Relaxed structures: Pm-3n Nb3Ge(110) on R-3m Sr3P2O8(01-12)

1 cell of Nb3Ge(110) on 1 of Sr3P2O8(01-12), with [001] along [2-1-10]; the film is strained by +4.5% and +0.2% in the plane and −1.6% along its normal. The learned potential PET-MAD placed the film on the substrate, for up to three pairs of terminations. DFT then relaxed up to 6 Å on each side of the interface, with the rest of the substrate held and the rest of the film rigid, and the same atoms of each slab alone.

The interface (8 Ge, 24 Nb, 40 O, 10 P and 15 Sr atoms), relaxed in r2SCAN+rVV10:
97
Lattice="5.3633 0 0 0 7.2728 0 0 0 50.4" pbc="T T F"
O 2.682 3.683 7.332
Sr 5.362 3.048 7.819
O 2.69 6.2 7.94
P 2.684 4.766 8.423
O 1.377 1.553 9.266
O 3.987 1.552 9.267
O 1.408 4.544 9.336
O 3.957 4.541 9.339
Sr 0.002 6.704 9.441
P 2.681 1.377 10.075
O 2.682 7.269 10.756
Sr 0.001 2.969 11.115
O 2.68 2.47 11.191
Sr 2.683 5.032 11.725
O 5.363 5.542 11.654
O 0 0.746 12.081
P 0 6.643 12.747
O 1.258 3.477 13.434
O 4.105 3.477 13.434
Sr 2.682 1.34 13.531
O 1.258 6.476 13.628
O 4.105 6.476 13.628
P 0 3.31 14.315
O 0 1.927 14.966
Sr 2.682 4.933 15.262
O 0 4.404 15.405
O 2.682 0.253 15.859
Sr 0 6.997 16.002
O 2.682 2.731 16.298
P 2.682 1.348 16.949
O 1.424 5.454 17.637
O 3.939 5.454 17.637
Sr 0 3.318 17.733
O 1.424 1.181 17.83
O 3.939 1.181 17.83
P 2.682 5.287 18.518
O 2.682 3.904 19.169
Sr 0 6.911 19.465
O 2.682 6.382 19.608
O 0 2.231 20.062
Sr 2.682 1.702 20.205
O 0 4.709 20.501
P 0 3.325 21.152
O 1.258 0.159 21.839
O 4.105 0.159 21.839
Sr 2.682 5.295 21.936
O 1.258 3.158 22.033
O 4.105 3.158 22.033
P 5.362 0.001 22.717
O 0.005 5.898 23.386
Sr 2.678 1.588 23.723
O 5.351 1.101 23.811
O 2.716 4.144 24.265
Sr 0.012 3.692 24.38
O 2.675 6.633 24.716
P 2.692 5.241 25.375
O 1.283 2.203 26.008
Sr 0.031 7.163 26.017
O 1.393 5.073 26.174
O 3.989 5.062 26.19
O 3.707 1.658 26.296
P 2.388 1.864 27.034
O 1.816 0.657 27.825
Sr 0.04 3.883 27.912
O 2.584 3.049 28.015
Nb 1.217 0.507 29.919
Nb 2.903 3.086 30.085
Nb 2.024 5.45 30.899
Nb 4.709 5.473 31.002
Nb 3.43 0.978 31.603
Nb 0.59 2.633 31.559
Ge 0.718 0.044 32.651
Ge 3.405 3.612 32.707
Nb 0.727 4.512 33.412
Nb 3.376 6.398 33.432
Nb 2.041 1.81 34.372
Nb 4.723 1.8 34.403
Nb 3.384 4.539 35.262
Nb 0.699 6.359 35.268
Ge 0.702 3.632 36.147
Ge 3.385 7.268 36.147
Nb 0.702 0.9 37.028
Nb 3.379 2.727 37.026
Nb 4.726 5.448 37.932
Nb 2.041 5.451 37.933
Nb 3.384 0.914 38.865
Nb 0.7 2.72 38.866
Ge 0.701 0.022 39.715
Ge 3.382 3.613 39.713
Nb 0.7 4.647 40.584
Nb 3.385 6.264 40.582
Nb 2.045 1.822 41.49
Nb 4.724 1.819 41.49
Nb 3.39 4.43 42.442
Nb 0.692 6.49 42.446
Ge 0.704 3.677 43.039
Ge 3.379 7.239 43.039

The slab of R-3m Sr3P2O8(01-12) alone (40 O, 10 P and 15 Sr atoms), relaxed in r2SCAN+rVV10:
65
Lattice="5.3633 0 0 0 7.2728 0 0 0 34.56" pbc="T T F"
O 2.682 3.683 6.868
Sr 5.362 3.048 7.355
O 2.69 6.2 7.476
P 2.684 4.766 7.959
O 1.377 1.553 8.802
O 3.987 1.552 8.803
O 1.408 4.544 8.872
O 3.957 4.541 8.875
Sr 0.002 6.704 8.977
P 2.681 1.377 9.61
O 2.682 7.269 10.292
O 2.68 2.47 10.727
Sr 0.001 2.969 10.65
O 5.363 5.542 11.19
Sr 2.683 5.032 11.261
O 0 0.746 11.617
P 0 6.643 12.282
O 1.258 3.477 12.969
O 4.105 3.477 12.969
Sr 2.682 1.34 13.066
O 1.258 6.476 13.163
O 4.105 6.476 13.163
P 0 3.31 13.851
O 0 1.927 14.502
Sr 2.682 4.933 14.798
O 0 4.404 14.941
O 2.682 0.253 15.395
Sr 0 6.997 15.538
O 2.682 2.731 15.834
P 2.682 1.348 16.485
O 1.424 5.454 17.172
O 3.939 5.454 17.172
Sr 0 3.318 17.269
O 1.424 1.181 17.366
O 3.939 1.181 17.366
P 2.682 5.287 18.053
O 2.682 3.904 18.704
Sr 0 6.911 19
O 2.682 6.382 19.143
O 0 2.231 19.597
Sr 2.682 1.702 19.74
O 0 4.709 20.037
P 0 3.325 20.688
O 1.258 0.159 21.375
O 4.105 0.159 21.375
Sr 2.682 5.295 21.472
O 1.258 3.158 21.569
O 4.105 3.158 21.569
P 0.001 0.003 22.251
O 5.356 5.901 22.924
O 0.015 1.104 23.343
Sr 2.671 1.59 23.301
O 2.615 4.157 23.811
Sr 5.333 3.688 23.871
O 2.707 6.627 24.287
P 2.678 5.231 24.942
O 4.006 2.183 25.524
Sr 5.244 7.173 25.547
O 3.991 5.018 25.719
O 1.386 5.07 25.776
O 1.515 1.86 25.906
P 2.918 1.833 26.623
O 3.304 0.458 27.134
Sr 0.102 3.529 27.21
O 2.93 2.93 27.695

The strained slab of Pm-3n Nb3Ge(110) alone (8 Ge and 24 Nb atoms), relaxed in r2SCAN+rVV10:
32
Lattice="5.3633 0 0 0 7.2728 0 0 0 26.88" pbc="T T F"
Nb 0.584 0.607 6.965
Nb 3.265 2.935 6.964
Nb 1.929 5.406 7.876
Nb 4.611 5.407 7.877
Nb 3.269 0.954 8.456
Nb 0.587 2.586 8.457
Ge 3.269 3.548 9.56
Ge 0.587 7.263 9.562
Nb 0.587 4.48 10.304
Nb 3.268 6.332 10.303
Nb 1.928 1.77 11.283
Nb 4.61 1.769 11.283
Nb 3.271 4.495 12.153
Nb 0.586 6.316 12.159
Ge 0.589 3.589 13.037
Ge 3.272 7.224 13.037
Nb 0.589 0.857 13.918
Nb 3.266 2.683 13.916
Nb 1.928 5.408 14.823
Nb 4.612 5.404 14.823
Nb 3.271 0.871 15.756
Nb 0.586 2.677 15.756
Ge 3.269 3.57 16.603
Ge 0.588 7.252 16.605
Nb 0.587 4.604 17.474
Nb 3.272 6.22 17.473
Nb 1.932 1.779 18.381
Nb 4.611 1.776 18.381
Nb 3.277 4.387 19.332
Nb 0.579 6.447 19.337
Ge 0.59 3.634 19.929
Ge 3.266 7.195 19.929

The interface (8 Ge, 24 Nb, 40 O, 10 P and 15 Sr atoms), relaxed in r2SCAN+rVV10:
97
Lattice="5.3633 0 0 0 7.2728 0 0 0 50.4" pbc="T T F"
O 2.682 3.683 7.283
Sr 5.362 3.048 7.77
O 2.69 6.2 7.891
P 2.684 4.766 8.374
O 1.377 1.553 9.217
O 3.987 1.552 9.219
O 1.408 4.544 9.287
O 3.957 4.541 9.29
Sr 0.002 6.704 9.393
P 2.681 1.377 10.026
O 2.682 7.269 10.707
O 2.68 2.47 11.142
Sr 0.001 2.969 11.066
O 5.363 5.542 11.605
Sr 2.683 5.032 11.676
O 0 0.746 12.032
P 0 6.643 12.698
O 1.258 3.477 13.385
O 4.105 3.477 13.385
Sr 2.682 1.34 13.482
O 1.258 6.476 13.579
O 4.105 6.476 13.579
P 0 3.31 14.266
O 0 1.927 14.917
Sr 2.682 4.933 15.213
O 0 4.404 15.356
O 2.682 0.253 15.81
Sr 0 6.997 15.953
O 2.682 2.731 16.249
P 2.682 1.348 16.9
O 1.424 5.454 17.588
O 3.939 5.454 17.588
Sr 0 3.318 17.685
O 1.424 1.181 17.782
O 3.939 1.181 17.782
P 2.682 5.287 18.469
O 2.682 3.904 19.12
Sr 0 6.911 19.416
O 2.682 6.382 19.559
O 0 2.231 20.013
Sr 2.682 1.702 20.156
O 0 4.709 20.452
P 0 3.325 21.103
O 1.258 0.159 21.79
O 4.105 0.159 21.79
Sr 2.682 5.295 21.887
O 1.258 3.158 21.984
O 4.105 3.158 21.984
P 5.363 7.261 22.67
O 0.01 5.876 23.312
Sr 2.664 1.567 23.632
O 5.36 1.081 23.775
O 2.65 4.09 24.232
Sr 5.348 3.691 24.339
O 2.746 6.58 24.573
P 2.678 5.226 25.299
Sr 5.234 7.194 26.018
O 3.466 1.63 26.097
O 1.06 2.32 26.143
O 3.961 5.012 26.131
O 1.381 5.16 26.116
P 2.26 1.851 26.995
O 1.718 0.599 27.735
Sr 0.147 4.023 27.912
O 2.615 2.924 28.06
Ge 3.981 6.821 29.354
Nb 1.115 0.283 29.812
Nb 3.197 2.737 30.081
Nb 2.38 5.259 30.969
Nb 5.047 5.152 31.114
Nb 0.976 2.384 31.633
Nb 3.713 0.765 31.72
Ge 1.019 7.072 32.668
Ge 3.682 3.356 32.757
Nb 1.011 4.256 33.503
Nb 3.671 6.16 33.484
Nb 2.36 1.549 34.434
Nb 5.045 1.549 34.453
Nb 3.717 4.283 35.334
Nb 1.032 6.104 35.34
Ge 1.035 3.377 36.219
Ge 3.718 7.012 36.218
Nb 1.035 0.645 37.1
Nb 3.712 2.471 37.097
Nb 2.378 5.201 37.98
Nb 5.056 5.198 37.979
Nb 1.032 2.46 38.929
Nb 3.717 0.619 38.958
Ge 3.716 3.398 39.726
Ge 1.034 7.029 39.73
Nb 1.034 4.387 40.63
Nb 3.718 6.028 40.821
Nb 2.359 1.613 41.486
Nb 5.071 1.603 41.486
Nb 1.032 6.165 42.348
Nb 3.717 4.019 42.446
Ge 1.033 3.427 43.097

The strained slab of Pm-3n Nb3Ge(110) alone (8 Ge and 24 Nb atoms), relaxed in r2SCAN+rVV10:
32
Lattice="5.3633 0 0 0 7.2728 0 0 0 26.88" pbc="T T F"
Ge 3.598 6.992 6.53
Nb 0.917 0.306 7.232
Nb 3.592 2.47 7.342
Nb 2.281 5.185 8.182
Nb 4.919 5.187 8.182
Nb 0.919 2.333 8.881
Nb 3.6 0.708 9.029
Ge 3.601 3.34 9.94
Ge 0.918 6.995 9.908
Nb 0.919 4.208 10.698
Nb 3.598 6.076 10.713
Nb 2.256 1.509 11.677
Nb 4.944 1.509 11.678
Nb 3.603 4.233 12.556
Nb 0.918 6.054 12.562
Ge 0.921 3.326 13.441
Ge 3.603 6.962 13.441
Nb 0.921 0.594 14.322
Nb 3.598 2.421 14.32
Nb 4.941 5.148 15.202
Nb 2.264 5.15 15.203
Nb 3.603 0.569 16.181
Nb 0.918 2.409 16.152
Ge 3.601 3.348 16.948
Ge 0.92 6.978 16.953
Nb 0.919 4.336 17.852
Nb 3.603 5.977 18.044
Nb 2.245 1.562 18.708
Nb 4.957 1.553 18.708
Nb 0.917 6.115 19.571
Nb 3.603 3.969 19.668
Ge 0.919 3.377 20.319

The interface (8 Ge, 24 Nb, 40 O, 10 P and 15 Sr atoms), relaxed in r2SCAN+rVV10:
97
Lattice="5.3633 0 0 0 7.2728 0 0 0 50.4" pbc="T T F"
O 2.682 3.683 7.499
Sr 5.362 3.048 7.986
O 2.69 6.2 8.107
P 2.684 4.766 8.59
O 1.377 1.553 9.433
O 3.987 1.552 9.434
O 1.408 4.544 9.503
O 3.957 4.541 9.506
Sr 0.002 6.704 9.609
P 2.681 1.377 10.242
O 2.682 7.269 10.923
Sr 0.001 2.969 11.282
O 2.68 2.47 11.358
O 5.363 5.542 11.821
Sr 2.683 5.032 11.892
O 0 0.746 12.248
P 0 6.643 12.914
O 1.258 3.477 13.601
O 4.105 3.477 13.601
Sr 2.682 1.34 13.698
O 1.258 6.476 13.795
O 4.105 6.476 13.795
P 0 3.31 14.482
O 0 1.927 15.133
Sr 2.682 4.933 15.429
O 0 4.404 15.572
O 2.682 0.253 16.026
Sr 0 6.997 16.169
O 2.682 2.731 16.465
P 2.682 1.348 17.116
O 1.424 5.454 17.804
O 3.939 5.454 17.804
Sr 0 3.318 17.9
O 1.424 1.181 17.997
O 3.939 1.181 17.997
P 2.682 5.287 18.685
O 2.682 3.904 19.336
Sr 0 6.911 19.632
O 2.682 6.382 19.775
O 0 2.231 20.229
Sr 2.682 1.702 20.372
O 0 4.709 20.668
P 0 3.325 21.319
O 1.258 0.159 22.006
O 4.105 0.159 22.006
Sr 2.682 5.295 22.103
O 1.258 3.158 22.2
O 4.105 3.158 22.2
P 0 7.263 22.887
O 0 5.879 23.537
Sr 2.683 1.604 23.851
O 5.361 1.079 23.991
O 2.691 4.197 24.424
Sr 0 3.681 24.548
O 2.672 6.684 24.912
P 2.682 5.28 25.545
O 1.413 2.091 26.217
O 3.93 2.059 26.262
Sr 0.022 7.209 26.268
O 1.385 5.084 26.353
O 3.979 5.098 26.359
P 2.654 1.898 27.116
O 2.605 0.476 27.754
Sr 5.353 3.727 27.933
O 2.641 2.847 28.316
Nb 2.604 0.856 29.882
Ge 5.289 1.435 29.984
Ge 2.58 5.418 30.002
Nb 5.261 6.06 30.625
Nb 1.223 3.476 31.527
Nb 3.962 3.477 31.51
Nb 5.274 0.649 32.447
Nb 2.596 6.332 32.453
Ge 2.594 1.678 33.302
Ge 5.272 5.287 33.311
Nb 5.274 2.568 34.13
Nb 2.591 4.388 34.111
Nb 1.249 7.149 35.074
Nb 3.934 7.145 35.073
Nb 2.592 2.6 35.975
Nb 5.271 4.42 35.981
Ge 5.273 1.693 36.86
Ge 2.593 5.329 36.86
Nb 2.587 0.788 37.739
Nb 5.273 6.234 37.741
Nb 1.251 3.511 38.624
Nb 3.934 3.51 38.624
Nb 5.272 0.815 39.594
Nb 2.592 6.212 39.59
Ge 2.592 1.709 40.323
Ge 5.273 5.316 40.322
Nb 5.273 2.698 41.459
Nb 2.593 4.332 41.461
Nb 3.928 7.146 42.035
Nb 1.249 7.156 42.037
Nb 2.59 2.394 42.946
Nb 5.269 4.641 42.944

The strained slab of Pm-3n Nb3Ge(110) alone (8 Ge and 24 Nb atoms), relaxed in r2SCAN+rVV10:
32
Lattice="5.3633 0 0 0 7.2728 0 0 0 26.88" pbc="T T F"
Ge 5.26 1.518 6.965
Ge 2.579 5.407 6.965
Nb 2.578 0.85 7.563
Nb 5.261 6.077 7.566
Nb 1.239 3.463 8.428
Nb 3.921 3.464 8.428
Nb 5.262 0.63 9.438
Nb 2.583 6.296 9.437
Ge 2.581 1.678 10.279
Ge 5.262 5.248 10.281
Nb 5.263 2.549 11.114
Nb 2.578 4.378 11.115
Nb 1.238 7.102 12.058
Nb 3.922 7.098 12.057
Nb 2.581 2.553 12.959
Nb 5.259 4.373 12.965
Ge 5.262 1.646 13.844
Ge 2.581 5.282 13.844
Nb 2.576 0.741 14.723
Nb 5.262 6.187 14.725
Nb 1.24 3.464 15.608
Nb 3.922 3.463 15.608
Nb 5.261 0.768 16.578
Nb 2.58 6.165 16.574
Ge 2.58 1.662 17.307
Ge 5.262 5.269 17.306
Nb 5.262 2.651 18.443
Nb 2.582 4.285 18.445
Nb 1.238 7.109 19.021
Nb 3.916 7.099 19.019
Nb 2.578 2.347 19.93
Nb 5.258 4.594 19.928
